Relaxed structures from a DFT study of Al on Si's site next to interstitial H in SiC (P63mc); 4H polytype

They can include metastable forms, forms that only their symmetry keeps from distorting, and reference structures, such as a clean host or a free molecule. Many lattices were held, and may come from another functional. Learned potentials proposed many of the starting structures, and made any amorphous part.

A supercell with the defect (1 Al, 48 C, 1 H and 47 Si atoms), relaxed in r2SCAN:
97
Lattice="9.2337 5.3311 0 -9.2337 5.3311 0 0 5.3311 10.0772" pbc="T T T"
H 3.627 5.651 1.126
C -1.538 2.664 1.885
C 1.545 2.665 1.878
C -6.155 5.331 1.891
C -3.075 5.329 1.892
C 0.004 5.334 1.875
C 6.155 5.329 1.892
C -4.615 7.998 1.895
C -1.538 7.996 1.887
C 1.542 7.996 1.894
C 4.615 7.997 1.895
C 0.002 10.663 1.891
C 3.125 5.357 2.057
Si 0.002 1.779 2.515
Si -4.613 4.446 2.523
Si -1.534 4.44 2.514
Si 1.533 4.439 2.494
Si -6.152 7.106 2.522
Si -3.073 7.104 2.519
Si 0.001 7.109 2.516
Si 6.159 7.107 2.522
Si -1.535 9.773 2.517
Si 1.54 9.777 2.522
Si 4.664 4.416 2.589
Si 3.079 7.16 2.591
C -1.531 4.44 4.406
C 1.551 4.452 4.392
C -6.151 7.106 4.42
C -3.074 7.106 4.413
C 0 7.107 4.409
C 6.161 7.105 4.415
C -1.537 9.771 4.409
C 1.541 9.775 4.42
C 4.62 9.775 4.421
C 0.004 12.442 4.408
C 3.08 7.128 4.456
C -4.598 9.765 4.454
Si -3.068 5.33 5.033
Si 0.005 5.333 5.03
Si 3.085 5.335 5.046
Si -7.691 8.007 5.025
Si -4.61 7.99 5.05
Si -1.538 7.996 5.037
Si 1.528 8.001 5.046
Si 4.63 8.001 5.048
Si 7.699 7.997 5.037
Si -0.004 10.664 5.028
Si -3.066 10.663 5.053
Si 3.079 10.662 5.053
C -0.001 5.329 6.917
C -4.616 8.001 6.924
C -1.542 7.996 6.925
C 1.522 7.987 6.919
C 4.63 7.988 6.921
C -6.157 10.662 6.931
C -3.077 10.662 6.933
C -0.017 10.659 6.908
C 6.166 10.657 6.914
C -1.538 13.328 6.925
C 1.535 13.344 6.905
C 3.072 10.658 6.963
Si 3.074 8.832 7.537
Si 1.49 11.579 7.53
Si 4.65 11.567 7.546
Si -1.536 6.22 7.557
Si 1.531 6.212 7.559
Si -6.158 8.885 7.556
Si -3.077 8.888 7.563
Si -0.006 8.887 7.554
Si 6.157 8.886 7.558
Si -4.615 11.546 7.564
Si -1.547 11.553 7.56
Si -0.004 14.222 7.557
C 3.071 8.752 9.401
C -0.002 8.887 9.448
C 1.417 11.616 9.395
C 4.692 11.595 9.416
C -1.531 6.221 9.453
C 1.525 6.198 9.452
C -6.16 8.881 9.451
C -3.074 8.894 9.457
C 6.15 8.887 9.452
C -4.615 11.536 9.459
C -1.565 11.553 9.453
C -0.013 14.229 9.454
Al 3.023 10.633 9.645
Si -4.612 7.999 10.067
Si -1.539 7.996 10.07
Si 1.535 7.974 10.058
Si -6.16 10.658 10.073
Si -3.083 10.66 10.076
Si -0.022 10.673 10.057
Si 6.16 10.666 10.066
Si 9.229 10.659 10.075
Si -4.62 13.316 10.07
Si -1.544 13.328 10.071
Si 1.526 13.332 10.068

A supercell with the defect (1 Al, 48 C, 1 H and 47 Si atoms), relaxed in HSE06:
97
Lattice="9.2337 5.3311 0 -9.2337 5.3311 0 0 5.3311 10.0772" pbc="T T T"
H 3.661 5.669 1.14
C -1.538 2.664 1.885
C 1.545 2.665 1.877
C -6.155 5.33 1.891
C -3.075 5.329 1.892
C 0.004 5.335 1.874
C 6.155 5.328 1.892
C -4.615 7.997 1.895
C -1.539 7.996 1.887
C 1.542 7.996 1.894
C 4.615 7.997 1.896
C 0.002 10.663 1.891
C 3.129 5.359 2.051
Si 0.002 1.779 2.514
Si -4.613 4.446 2.523
Si -1.534 4.44 2.513
Si 1.535 4.44 2.49
Si -6.152 7.105 2.521
Si -3.073 7.104 2.519
Si 0.001 7.109 2.516
Si 6.159 7.107 2.522
Si -1.535 9.773 2.517
Si 1.54 9.777 2.522
Si 4.664 4.414 2.592
Si 3.078 7.161 2.593
C -1.531 4.439 4.406
C 1.552 4.452 4.389
C -6.151 7.106 4.419
C -3.074 7.105 4.414
C 0 7.107 4.408
C 6.161 7.104 4.415
C -1.537 9.771 4.409
C 1.541 9.775 4.419
C 4.62 9.775 4.42
C 0.004 12.442 4.408
C 3.08 7.128 4.457
C -4.598 9.764 4.456
Si -3.068 5.329 5.032
Si 0.005 5.333 5.029
Si 3.085 5.335 5.045
Si -7.691 8.007 5.023
Si -1.538 7.996 5.037
Si 1.528 8.001 5.046
Si 4.63 8.002 5.048
Si 7.699 7.997 5.036
Si -0.004 10.664 5.028
Si -4.61 7.989 5.05
Si -3.065 10.662 5.053
Si 3.079 10.662 5.052
C -0.001 5.329 6.917
C -4.616 8 6.925
C -1.542 7.995 6.925
C 1.521 7.987 6.919
C 4.63 7.988 6.921
C -6.158 10.662 6.93
C -3.077 10.662 6.933
C -0.017 10.659 6.907
C 6.165 10.657 6.914
C -1.539 13.328 6.925
C 1.535 13.345 6.904
C 3.072 10.658 6.96
Si 3.074 8.835 7.536
Si 1.491 11.578 7.528
Si 4.647 11.565 7.547
Si -1.537 6.219 7.556
Si 1.531 6.212 7.558
Si -6.158 8.884 7.556
Si -3.078 8.887 7.562
Si -0.007 8.887 7.554
Si 6.157 8.886 7.558
Si -4.616 11.546 7.564
Si -1.547 11.553 7.56
Si -0.004 14.222 7.556
C 3.07 8.75 9.401
C -0.003 8.887 9.447
C 1.415 11.617 9.394
C 4.689 11.593 9.417
C -1.531 6.221 9.453
C 1.524 6.197 9.451
C -6.161 8.881 9.451
C -3.075 8.894 9.457
C 6.149 8.887 9.452
C -4.616 11.535 9.459
C -1.567 11.553 9.452
C -0.014 14.229 9.454
Al 3.017 10.63 9.667
Si -4.613 7.999 10.066
Si -1.54 7.996 10.069
Si 1.533 7.972 10.057
Si -6.16 10.657 10.072
Si -3.084 10.659 10.075
Si -0.024 10.673 10.056
Si 6.16 10.666 10.065
Si 9.228 10.659 10.074
Si -4.62 13.314 10.07
Si -1.544 13.328 10.07
Si 1.525 13.334 10.067

A supercell with the defect (1 Al, 48 C, 1 H and 47 Si atoms), relaxed in PBEsol:
97
Lattice="9.2337 5.3311 0 -9.2337 5.3311 0 0 5.3311 10.0772" pbc="T T T"
H 3.761 5.729 1.15
C -1.539 2.663 1.884
C 1.546 2.665 1.875
C -6.155 5.33 1.889
C -3.074 5.328 1.891
C 0.004 5.335 1.872
C 6.155 5.327 1.892
C -4.614 7.994 1.894
C -1.539 7.996 1.886
C 1.539 7.998 1.892
C 4.614 7.998 1.895
C 0.002 10.664 1.89
C 3.137 5.363 2.013
Si 0.002 1.78 2.515
Si -4.613 4.446 2.523
Si -1.534 4.439 2.514
Si 1.54 4.443 2.479
Si -6.152 7.104 2.521
Si -3.073 7.102 2.52
Si 0 7.109 2.515
Si 6.159 7.107 2.523
Si -1.534 9.773 2.517
Si 1.539 9.778 2.522
Si 4.666 4.409 2.588
Si 3.074 7.164 2.59
C -1.532 4.439 4.406
C 1.554 4.454 4.38
C -6.152 7.105 4.417
C -3.074 7.105 4.414
C -0.001 7.108 4.407
C 6.16 7.104 4.415
C -1.537 9.771 4.409
C 1.541 9.775 4.418
C 4.62 9.775 4.419
C 0.004 12.443 4.407
C 3.079 7.127 4.454
C -4.6 9.763 4.454
Si -3.07 5.329 5.035
Si 0.006 5.333 5.026
Si 3.084 5.335 5.043
Si -7.69 8.008 5.021
Si -1.539 7.996 5.037
Si 1.527 8.001 5.046
Si 4.63 8.002 5.047
Si 7.699 7.997 5.037
Si -0.003 10.664 5.029
Si -4.612 7.987 5.051
Si -3.066 10.662 5.052
Si 3.078 10.661 5.052
C -0.002 5.328 6.914
C -4.618 7.997 6.928
C -1.544 7.995 6.925
C 1.521 7.988 6.919
C 4.628 7.989 6.922
C -6.159 10.661 6.928
C -3.079 10.661 6.932
C -0.017 10.659 6.908
C 6.161 10.657 6.918
C -1.54 13.327 6.925
C 1.535 13.344 6.903
C 3.07 10.658 6.956
Si 3.072 8.842 7.539
Si 1.497 11.575 7.531
Si -1.539 6.218 7.555
Si 1.53 6.212 7.556
Si -6.16 8.884 7.556
Si -3.08 8.886 7.562
Si -0.007 8.887 7.554
Si 6.155 8.885 7.558
Si -4.618 11.547 7.563
Si -1.548 11.553 7.559
Si 4.637 11.56 7.555
Si -0.005 14.22 7.555
C 1.522 6.194 9.45
C 3.069 8.749 9.404
C -0.004 8.886 9.447
C 1.413 11.617 9.397
C 4.678 11.588 9.428
C -1.533 6.22 9.452
C -6.162 8.882 9.45
C -3.076 8.892 9.456
C 6.148 8.885 9.452
C -4.618 11.534 9.458
C -1.57 11.553 9.451
C -0.015 14.228 9.452
Al 3.003 10.622 9.741
Si -4.614 8 10.066
Si -1.541 7.995 10.068
Si 1.531 7.968 10.056
Si -6.162 10.657 10.071
Si -3.086 10.658 10.075
Si -0.028 10.672 10.054
Si 6.16 10.664 10.066
Si 9.226 10.658 10.073
Si -4.62 13.312 10.07
Si -1.545 13.327 10.07
Si 1.523 13.334 10.067

A supercell with the defect (1 Al, 48 C, 1 H and 47 Si atoms), relaxed in RPBE:
97
Lattice="9.2337 5.3311 0 -9.2337 5.3311 0 0 5.3311 10.0772" pbc="T T T"
H 3.706 5.698 1.139
C -1.538 2.664 1.885
C 1.545 2.665 1.876
C -6.155 5.33 1.89
C -3.074 5.329 1.892
C 0.004 5.335 1.873
C 6.156 5.328 1.892
C -4.614 7.995 1.895
C -1.539 7.996 1.886
C 1.541 7.997 1.893
C 4.615 7.997 1.895
C 0.002 10.663 1.891
C 3.133 5.36 2.029
Si 0.002 1.78 2.515
Si -4.613 4.446 2.523
Si -1.534 4.439 2.514
Si 1.537 4.441 2.482
Si -6.152 7.104 2.521
Si -3.073 7.103 2.52
Si 0 7.109 2.515
Si 6.159 7.107 2.523
Si -1.535 9.773 2.517
Si 1.54 9.778 2.523
Si 4.666 4.412 2.59
Si 3.076 7.163 2.591
C -1.531 4.439 4.406
C 1.553 4.454 4.382
C -6.152 7.105 4.418
C -3.074 7.105 4.414
C 0 7.108 4.407
C 6.16 7.104 4.415
C -1.537 9.771 4.409
C 1.541 9.775 4.418
C 4.62 9.776 4.42
C 0.004 12.443 4.407
C 3.08 7.127 4.456
C -4.599 9.764 4.455
Si -3.069 5.329 5.033
Si 0.006 5.333 5.026
Si 3.084 5.335 5.044
Si -7.69 8.008 5.021
Si -1.538 7.996 5.037
Si 1.527 8.001 5.046
Si 4.63 8.002 5.047
Si 7.699 7.997 5.037
Si -0.003 10.664 5.028
Si -4.611 7.988 5.051
Si -3.065 10.663 5.052
Si 3.078 10.661 5.053
C -0.002 5.328 6.915
C -4.617 7.998 6.927
C -1.543 7.995 6.925
C 1.521 7.987 6.919
C 4.629 7.989 6.922
C -6.158 10.661 6.929
C -3.078 10.661 6.933
C -0.017 10.659 6.908
C 6.163 10.657 6.916
C -1.539 13.327 6.925
C 1.536 13.345 6.903
C 3.071 10.658 6.96
Si 3.073 8.838 7.538
Si 1.494 11.577 7.53
Si -1.538 6.219 7.556
Si 1.531 6.212 7.558
Si -6.159 8.884 7.556
Si -3.079 8.886 7.562
Si -0.007 8.887 7.554
Si 6.156 8.886 7.559
Si -4.617 11.547 7.564
Si -1.547 11.553 7.56
Si 4.642 11.562 7.551
Si -0.004 14.221 7.556
C 3.07 8.748 9.404
C -0.004 8.887 9.448
C 1.413 11.618 9.397
C 4.684 11.59 9.423
C -1.532 6.221 9.452
C 1.523 6.195 9.451
C -6.161 8.881 9.451
C -3.075 8.893 9.456
C 6.149 8.886 9.452
C -4.617 11.535 9.458
C -1.568 11.553 9.451
C -0.014 14.228 9.453
Al 3.009 10.625 9.7
Si -4.614 7.999 10.067
Si -1.541 7.996 10.069
Si 1.532 7.97 10.057
Si -6.161 10.657 10.072
Si -3.085 10.658 10.075
Si -0.026 10.672 10.055
Si 6.16 10.665 10.066
Si 9.226 10.658 10.074
Si -4.619 13.313 10.07
Si -1.545 13.327 10.07
Si 1.524 13.335 10.068
